Relaxed structures: amorphous Al60La33Si7 oxide

A learned potential made each cell by melting and quenching, and DFT then relaxed it at 0 K.

A cell of the glass, with its volume free (Al23La13O60Si3), relaxed in r2SCAN+rVV10:
99
Lattice="11.015 0 0 0 11.015 0 0 0 11.015" pbc="T T T"
Si 2.495 3.014 0.193
O 0.231 7.928 0.196
La 5.672 10.299 0.353
O 6.733 2.719 0.55
La 2.489 8.824 0.465
La 9.068 2.982 0.602
O 0.846 10.867 0.641
O 0.971 3.297 0.677
Al 5.953 6.899 0.803
La 9.685 9.692 0.84
O 4.815 8.208 0.949
O 9.403 5.536 1.065
O 7.557 7.711 1.189
O 3.474 2.61 1.397
O 8.984 0.917 1.627
La 0.868 5.583 1.631
O 5.463 5.626 1.914
O 3.838 10.631 1.892
O 2.304 7.154 1.968
La 5.758 3.406 2.484
O 7.069 10.149 2.497
La 2.122 0.883 2.642
O 8.106 3.803 2.656
Al 8.873 5.346 2.768
Al 7.59 8.225 2.927
Al 7.976 0.618 3.026
O 9.272 8.993 3.049
La 3.93 6.621 3.426
O 2.229 4.766 3.495
O 10.476 5.38 3.499
O 8.074 6.6 3.594
O 6.73 1.596 3.788
O 0.84 10.009 3.83
O 6.135 8.059 4.015
La 5.135 10.18 4.108
O 0.509 2.408 4.169
Al 10.169 9.88 4.217
O 9.443 0.557 4.284
O 3.39 8.61 4.532
O 3.394 0.71 4.594
Al 1.478 3.821 4.747
Al 1.772 8.997 4.933
Al 10.82 6.129 5.01
Si 10.437 1.664 5.144
O 4.959 5.071 5.153
O 0.92 7.446 5.163
La 6.926 6.439 5.665
O 6.86 10.625 5.728
O 9.466 2.749 5.843
O 2.706 3.096 5.796
O 9.753 9.302 5.821
O 0.654 4.868 5.943
O 9.411 6.467 6.048
Al 3.474 1.495 6.126
O 0.221 0.761 6.204
La 7.222 1.976 6.202
Al 4.184 4.003 6.281
O 4.978 2.45 6.527
Al 8.223 9.993 6.522
O 1.627 9.451 6.654
Al 9.773 7.882 7.093
O 7.541 4.467 7.18
La 2.152 6.852 7.274
Al 0.249 10.431 7.318
O 8.797 0.333 7.445
O 8.026 8.477 7.441
O 3.393 0.453 7.529
La 9.801 4.43 7.575
O 3.916 8.422 7.614
O 3.548 4.797 7.749
O 6.112 6.514 7.877
O 10.844 6.706 8.136
Al 2.698 9.679 8.196
O 10.369 9.181 8.255
Al 5.088 7.688 8.683
O 1.215 10.876 8.734
Al 6.984 5.246 8.793
Al 8.746 0.816 9.108
O 7.705 2.218 9.05
O 1.761 8.25 9.09
Al 3.611 0.81 9.231
Al 7.846 8.852 9.192
O 5.551 4.122 9.289
Si 4.101 4.945 9.287
Al 11.007 7.952 9.449
O 8.673 5.037 9.544
O 6.146 8.792 9.518
O 4.09 6.516 9.628
O 5.118 1.3 9.843
O 3.569 10.164 9.778
O 10.215 1.439 9.863
Al 6.234 2.575 9.919
O 9.051 7.808 9.954
O 8.172 10.415 10.009
Al 0.797 0.766 10.149
O 2.326 1.78 10.085
O 3.065 4.281 10.346
O 6.728 6.139 10.433
Al 8.452 6.389 10.852

A cell of the glass, with its volume free (Al25La13O63Si3), relaxed in r2SCAN+rVV10:
104
Lattice="11.1602 0 0 0 11.1602 0 0 0 11.1602" pbc="T T T"
O 3.667 8.833 0.208
Al 1.965 9.012 0.181
O 1.402 10.672 0.344
O 9.747 0.013 0.534
Al 10.398 1.622 0.545
La 8.194 4.96 0.466
La 3.353 3.695 0.592
O 5.385 10.582 0.611
O 10.22 5.668 1.076
O 3.291 1.224 1.166
Al 5.175 1.044 1.261
O 1.25 7.926 1.341
O 0.757 1.84 1.423
O 9.407 2.813 1.355
La 5.744 8.136 1.422
Si 1.83 0.613 1.499
O 7.05 1.167 1.622
La 9.983 9.021 1.562
O 1.832 5.291 1.683
O 7.764 9.315 1.757
O 4.09 6.476 1.943
Al 2.336 6.894 2.311
Al 8.014 2.408 2.37
La 0.075 4.19 2.545
O 4.782 3.814 2.601
O 7.417 4.009 2.58
O 1.623 10.955 2.926
Al 4.954 5.489 3.089
O 4.929 0.924 3.162
O 6.55 6.325 3.307
O 2.566 2.737 3.547
O 9.898 10.392 3.562
La 7.144 10.856 3.563
Al 4.297 2.506 3.676
O 5.551 9.078 3.694
O 0.493 6.203 3.932
O 2.723 7.754 3.851
O 8.273 1.825 3.983
Al 7.554 5.008 4.002
O 9.286 5.209 4.032
O 11.042 1.765 4.234
Al 0.349 11.114 4.207
La 3.507 9.836 4.378
O 9.498 7.764 4.593
Si 10.241 6.343 4.719
Al 1.495 2.331 4.804
O 4.462 5.538 4.768
Al 9.666 9.474 5.127
Al 9.514 1.812 5.186
O 4.9 2.772 5.347
O 0.34 9.601 5.255
O 1.802 0.715 5.433
O 1.18 3.829 5.625
La 2.319 6.084 5.591
La 6.385 7.738 5.592
O 6.894 4.97 5.721
O 7.96 9.5 5.746
O 9.548 0.248 6
Al 5.159 4.416 6.026
O 6.609 0.557 6.32
O 9.54 3.172 6.276
O 10.511 5.845 6.26
O 4.834 9.203 6.329
Al 10.966 4.145 6.614
Al 5.377 1.703 6.718
Al 0.671 9.082 6.883
Al 8.066 10.936 6.892
O 3.947 0.619 7.005
O 1.937 7.897 7.03
O 3.875 4.916 7.116
Al 2.168 0.721 7.178
O 10.302 8.711 7.633
Al 4.712 10.307 7.692
O 1.351 10.447 7.717
O 5.829 2.985 7.821
La 8.386 4.642 7.927
O 1.589 2.004 8.111
O 7.686 7.606 8.246
O 10.95 4.175 8.337
O 5.399 6.709 8.39
O 8.525 10.96 8.556
Al 4.113 5.541 8.715
Al 2.509 8.092 8.704
O 3.688 9.37 8.807
Al 9.334 7.871 8.878
O 5.538 11.005 9.077
Al 0.661 2.929 9.218
O 2.733 6.444 9.244
O 9.573 6.187 9.378
Si 6.499 7.375 9.371
La 10.792 10.691 9.358
Al 5.83 3.132 9.625
O 7.528 3.685 9.771
O 1.2 8.52 9.823
O 4.641 4.415 9.912
O 10.68 1.855 10.008
O 6.116 8.766 10.109
O 9.448 8.871 10.333
Al 4.676 9.862 10.258
O 1.442 3.869 10.465
La 0.559 6.027 10.454
O 6.809 6.517 10.716
La 7.531 10.85 10.664
O 5.352 2.188 11.029

A cell of the glass, with its volume free (Al23La13O60Si3), relaxed in r2SCAN+rVV10:
99
Lattice="10.8865 0 0 0 10.8865 0 0 0 10.8865" pbc="T T T"
Al 7.976 5.638 0.037
La 4.748 5.843 0.025
O 4.544 8.187 0.107
O 7.5 2.327 0.224
O 7.154 7.291 0.186
Al 8.689 8.387 0.199
O 2.26 9.619 0.298
La 0.999 0.622 0.552
O 9.245 4.465 0.662
O 10.393 8.818 0.75
O 2.664 5.153 0.795
La 0.359 5.951 0.787
Al 4.466 1.763 1.074
O 10.169 2.043 1.085
O 6.832 5.056 1.406
O 4.85 0.133 1.545
Al 7.006 3.332 1.636
O 7.909 9.31 1.596
O 2.851 2.221 1.693
Al 2.359 3.912 1.981
O 5.557 2.538 2.212
O 0.651 4.05 2.207
La 3.643 9.11 2.27
Si 10.448 8.845 2.352
O 4.734 6.562 2.477
La 7.111 0.274 2.584
Al 9.98 3.23 2.597
La 6.874 7.37 2.604
O 8.176 2.732 2.825
O 1.067 8.403 2.838
O 10.292 10.425 2.831
O 9.541 7.549 2.862
O 3.021 4.418 3.544
O 5.708 9.25 3.576
O 9.582 4.661 3.765
O 10.664 2.04 3.892
Al 3.937 5.906 3.887
O 2.7 10.822 3.937
La 4.056 1.925 4.104
Si 10.187 0.521 4.187
Al 9.619 6.394 4.256
O 3.109 7.417 4.306
Al 1.423 7.645 4.381
O 8.642 0.388 4.633
O 0.47 6.254 4.63
O 7.784 6.321 4.678
O 5.596 3.435 4.778
La 7.784 3.766 4.994
O 6.24 0.495 5.196
Al 5.565 9.765 5.247
O 0.215 10.674 5.316
La 1.109 4.1 5.384
Al 2.064 10.34 5.49
O 4.49 5.749 5.587
O 9.494 7.856 5.634
O 1.378 8.676 5.807
O 3.179 3.175 5.97
Al 7.774 7.483 6.023
Al 4.691 4.091 6.141
O 3.982 9.921 6.067
O 6.471 8.614 6.21
Al 7.753 0.375 6.342
Al 10.484 9.201 6.309
O 8.339 2.086 6.791
O 9.639 4.344 6.766
La 3.474 7.426 6.917
O 9.109 10.237 7.009
O 2.083 0.252 7.125
O 1.692 5.748 7.149
O 0.191 2.29 7.177
O 6.067 4.154 7.265
Si 9.605 2.887 7.498
Al 3.804 0.015 7.59
O 7.816 6.641 7.551
O 6.702 0.112 7.873
O 4.35 1.606 8.013
O 10.753 8.656 8.01
Al 6.517 5.608 8.143
La 10.187 6.387 8.122
Al 1.027 1.157 8.215
O 5.255 6.782 8.452
O 3.883 9.526 8.683
Al 9.723 9.941 8.659
La 6.589 2.253 8.842
O 3.491 4.375 8.907
Al 2.127 5.436 8.857
La 6.278 8.88 9.024
O 9.232 2.865 9.066
Al 3.493 2.655 9.166
O 10.786 0.296 9.252
O 2.57 7.106 9.361
O 1.991 1.839 9.511
O 7.035 4.875 9.63
O 0.587 5.1 9.579
O 8.453 9.415 9.69
Al 3.136 8.647 10.041
O 4.71 2.503 10.428
O 9.378 6.765 10.376
Al 9.172 2.865 10.812

A cell of the glass, with its volume free (Al24La14O61Si2), relaxed in r2SCAN+rVV10:
101
Lattice="11.1083 0 0 0 11.1083 0 0 0 11.1083" pbc="T T T"
O 0.846 10.287 0.113
Al 2.206 6.32 0.251
O 5.076 3.202 0.451
O 9.783 8.703 0.501
Si 0.281 8.817 0.609
O 8.217 11.096 0.592
O 7.14 7.324 0.717
O 10.454 3.646 0.82
Al 3.416 3.649 0.977
La 4.85 0.71 1.328
Al 7.841 5.861 1.312
O 7.864 2.726 1.37
O 3.458 7.047 1.355
O 5.531 9.584 1.412
O 2.724 2.142 1.617
Al 6.267 3.44 1.751
O 1.275 5.718 1.802
Al 8.457 1.181 1.861
Al 10.852 4.868 1.967
La 1.138 0.415 2.148
O 9.426 6.035 2.099
O 0.767 8.754 2.147
La 7.718 9.054 2.142
O 3.161 10.652 2.179
O 3.627 4.511 2.506
O 6.737 5.006 2.464
Al 2.811 6.043 2.735
O 9.908 1.164 2.942
O 5.579 2.407 3.01
O 7.556 0.304 3.155
La 3.943 9.039 3.597
O 9.677 9.515 3.663
O 10.662 4.615 3.769
Al 0.155 8.727 3.774
Al 9.669 6.117 3.938
O 6.284 8.706 4.05
Al 9.106 11.083 3.992
La 3.293 2.666 4.101
O 2.697 7.115 4.086
Al 6.868 5.17 4.245
O 8.039 6.471 4.393
O 10.864 7.22 4.536
O 1.333 9.818 4.464
O 1.211 1.446 4.577
O 4.436 0.473 4.662
O 7.574 3.746 5.032
La 6.507 1.554 5.081
O 2.999 4.657 5.165
La 10.536 2.879 5.355
O 5.654 5.687 5.402
O 8.619 0.311 5.626
Al 1.219 11.104 5.606
La 1.382 6.125 5.927
La 6.772 7.893 6
O 4.925 2.96 6.144
O 4.445 9.261 6.142
Al 4.432 4.649 6.155
Al 4.161 10.995 6.27
O 9.344 5.179 6.621
O 10.889 11.013 6.64
O 0.793 3.886 6.72
Al 8 4.054 6.746
O 2.513 0.082 6.774
Si 9.309 10.673 6.937
O 8.748 9.159 6.961
O 8.814 2.525 7.058
O 5.436 0.449 7.381
O 2.211 7.855 7.434
Al 3.8 8.526 7.59
O 3.755 4.758 7.822
O 5.033 7.311 7.841
O 6.891 4.32 8.087
Al 9.831 5.453 8.286
O 8.927 0.217 8.426
O 0.324 6.141 8.47
Al 9.496 2.114 8.63
La 4.99 2.7 8.767
Al 4.246 6.077 8.816
O 0.072 1.714 8.913
O 8.464 6.452 8.898
O 0.201 9.002 8.863
Al 5.511 10.625 8.882
La 1.342 3.656 8.986
Al 1.264 7.574 8.974
O 4.046 9.658 8.993
La 1.455 11.045 8.974
O 2.961 1.945 9.243
O 9.793 3.946 9.241
La 9.085 8.632 9.399
Al 7.152 5.401 9.467
O 6.96 9.794 9.46
O 2.942 6.902 9.71
O 8.385 2.046 10.011
O 5.525 5.792 9.964
Al 7.673 0.388 10.071
O 5.868 0.819 10.051
O 2.577 4.612 10.882
O 0.947 7.541 10.878
Al 8.994 3.438 10.976
O 7.862 4.815 10.998
La 5.049 8.026 10.986

A cell of the glass, with its volume free (Al24La12O60Si3), relaxed in r2SCAN+rVV10:
99
Lattice="10.9619 0 0 0 10.9619 0 0 0 10.9619" pbc="T T T"
La 1.164 9.344 0.059
O 7.746 7.704 0.315
Al 3.078 5.977 0.395
O 3.574 7.675 0.412
O 1.263 0.893 0.513
O 10.671 3.178 0.538
O 4.462 4.851 0.465
O 7.695 2.697 0.647
Al 9.148 8.629 0.78
O 5.804 9.354 0.766
La 6.983 5.343 0.939
Al 5.47 0.13 1.05
O 10.567 7.708 1.179
O 3.176 2.633 1.333
O 1.698 5.756 1.508
O 3.882 10.942 1.706
Al 2.513 1.052 1.812
Al 4.239 3.854 1.9
Al 6.718 8.395 1.985
O 6.84 0.602 2.123
O 1.642 9.505 2.173
Al 7.098 2.345 2.291
O 5.912 6.856 2.264
O 8.349 9.109 2.33
O 5.85 3.537 2.528
La 10.619 2.353 2.721
O 8.603 5.284 2.761
La 3.708 8.666 2.788
O 9.907 0.227 2.854
Al 8.213 10.777 3.035
O 3.63 4.993 3.063
Al 1.93 5.402 3.207
O 1.959 1.465 3.444
O 5.901 9.264 3.367
La 0.015 8.63 3.483
O 8.234 2.353 3.589
O 1.222 3.999 4.022
O 1.821 6.948 3.971
Si 8.77 5.737 4.315
La 5.436 5.384 4.485
Al 2.419 2.773 4.584
O 10.034 6.689 4.702
O 7.471 6.649 4.816
O 2.381 9.332 4.804
O 7.916 10.606 4.762
O 4.314 7.378 5.028
O 3.969 3.447 5.174
Al 8.403 2.698 5.31
O 8.862 4.398 5.307
Al 2.6 7.668 5.372
La 6.555 8.776 5.384
O 10.412 9.663 5.6
O 9.828 1.68 5.774
Al 9.24 10.94 5.831
O 1.851 2.085 6.088
La 1.458 10.844 6.181
O 7.249 2.137 6.495
O 1.512 7.441 6.745
Al 4.032 3.895 6.872
O 5.137 5.292 6.978
La 0.325 3.48 7.121
La 10.015 7.249 7.064
O 5.393 10.898 7.142
O 5.421 8.375 7.402
Al 5.98 1.539 7.512
O 2.536 4.501 7.527
O 8.801 10.873 7.532
O 3.043 9.678 7.573
O 4.623 2.568 7.888
O 7.769 6.182 7.882
Si 4.633 9.713 7.934
Al 5.06 6.72 8.007
Al 8.709 1.591 8.207
O 9.031 3.336 8.198
O 0.145 5.517 8.231
Al 1.909 8.428 8.179
O 0.492 9.679 8.308
O 3.384 7.064 8.418
Al 1.948 5.926 8.476
Al 7.987 4.639 8.724
O 8.831 8.465 8.723
Al 9.753 10.089 8.939
O 7.105 1.435 9.025
O 1.204 2.501 9.113
O 9.947 1.021 9.373
Al 7.783 7.21 9.445
O 1.202 7.468 9.5
O 4.621 9.748 9.537
O 6.592 3.874 9.631
O 5.909 7.083 9.616
La 3.267 2.987 9.872
O 2.24 5.121 10.055
O 8.597 5.616 10.121
Si 6.731 2.397 10.321
Al 0.177 1.867 10.394
Al 4.971 8.343 10.519
O 9.816 9.841 10.719
O 5.435 1.587 10.915
La 10.888 5.536 10.881

A cell of the glass, with its volume free (Al23La13O60Si3), relaxed in r2SCAN+rVV10:
99
Lattice="10.8958 0 0 0 10.8958 0 0 0 10.8958" pbc="T T T"
O 9.868 1.959 0.121
Al 2.153 0.522 0.161
Al 5.195 9.905 0.236
O 7.241 4.347 0.277
O 2.643 5.472 0.344
O 3.811 0.03 0.52
O 2.425 2.316 0.634
La 10.385 8.371 0.625
O 6.485 0.04 0.854
O 4.696 8.356 0.906
La 5.13 5.577 0.996
O 1.778 7.84 1.04
Al 8.38 5.428 1.088
La 5.07 2.047 1.193
O 9.373 10.58 1.236
O 7.23 6.755 1.426
Si 2.104 6.366 1.582
O 1.019 0.522 1.67
Al 10.225 1.324 1.71
Al 1.961 2.494 2.371
O 0.305 3.019 2.4
O 0.881 5.831 2.437
Al 3.942 8.405 2.496
O 9.024 4.846 2.632
O 3.366 6.669 2.636
O 3.32 3.562 2.738
O 9.577 7.996 2.881
La 7.711 10.608 2.875
Al 10.731 4.579 3.035
O 2.679 9.425 3.022
O 9.212 1.498 3.179
O 6.241 1.861 3.239
Al 1.443 10.562 3.167
O 5.776 4.839 3.336
O 5.32 8.61 3.643
O 2.011 1.262 3.828
La 7.139 6.793 3.917
O 10.857 10.065 4.048
Al 4.274 4.206 4.087
La 8.011 3.193 4.25
Si 9.908 8.697 4.296
O 0.218 4.854 4.735
La 1.837 6.642 4.824
O 8.33 8.956 4.81
O 4.475 0.258 4.978
Al 5.776 1.513 4.955
O 4.338 2.712 5.042
O 7.23 0.413 5.077
Al 3.158 1.441 5.143
Al 4.775 9.427 5.106
O 3.468 5.228 5.279
O 10.728 7.8 5.352
O 3.14 8.901 5.525
O 8.498 5.347 5.595
La 10.652 0.968 5.975
O 9.668 2.955 6.006
O 6.034 6.245 5.988
O 6.556 2.614 6.219
Al 10.071 4.671 6.151
Al 7.675 10.056 6.265
O 5.919 9.319 6.444
O 2.24 1.502 6.609
O 9.386 10.184 6.798
Al 7.483 5.938 6.902
Si 2.605 8.94 7.034
O 2.269 7.377 7.345
O 1.247 9.846 7.36
La 4.478 5.298 7.463
O 10.533 5.577 7.565
O 8.045 7.426 7.61
Al 6.464 1.757 7.723
La 10.268 8.051 7.712
O 7.099 0.1 7.78
O 4.798 1.094 7.902
Al 3.209 1.892 8.047
Al 5.381 10.194 7.972
O 3.702 9.489 8.081
O 6.948 5.064 8.348
O 10.669 1.248 8.542
O 3.223 3.561 8.557
Al 1.048 0.042 8.761
O 9.371 3.913 9.171
O 2.349 1.062 9.309
O 7.048 2.305 9.258
Al 10.613 5.38 9.406
Al 7.652 3.915 9.506
O 4.752 6.576 9.451
Al 10.559 2.705 9.617
O 0.565 7.014 9.578
O 5.856 9.523 9.558
La 7.089 7.427 9.676
La 2.782 7.792 9.81
O 8.951 8.914 9.759
O 0.891 3.981 9.864
La 8.364 0.238 9.99
Al 2.687 3.776 10.343
O 1.134 10.023 10.255
O 9.422 6.057 10.727
O 4.488 3.736 10.786
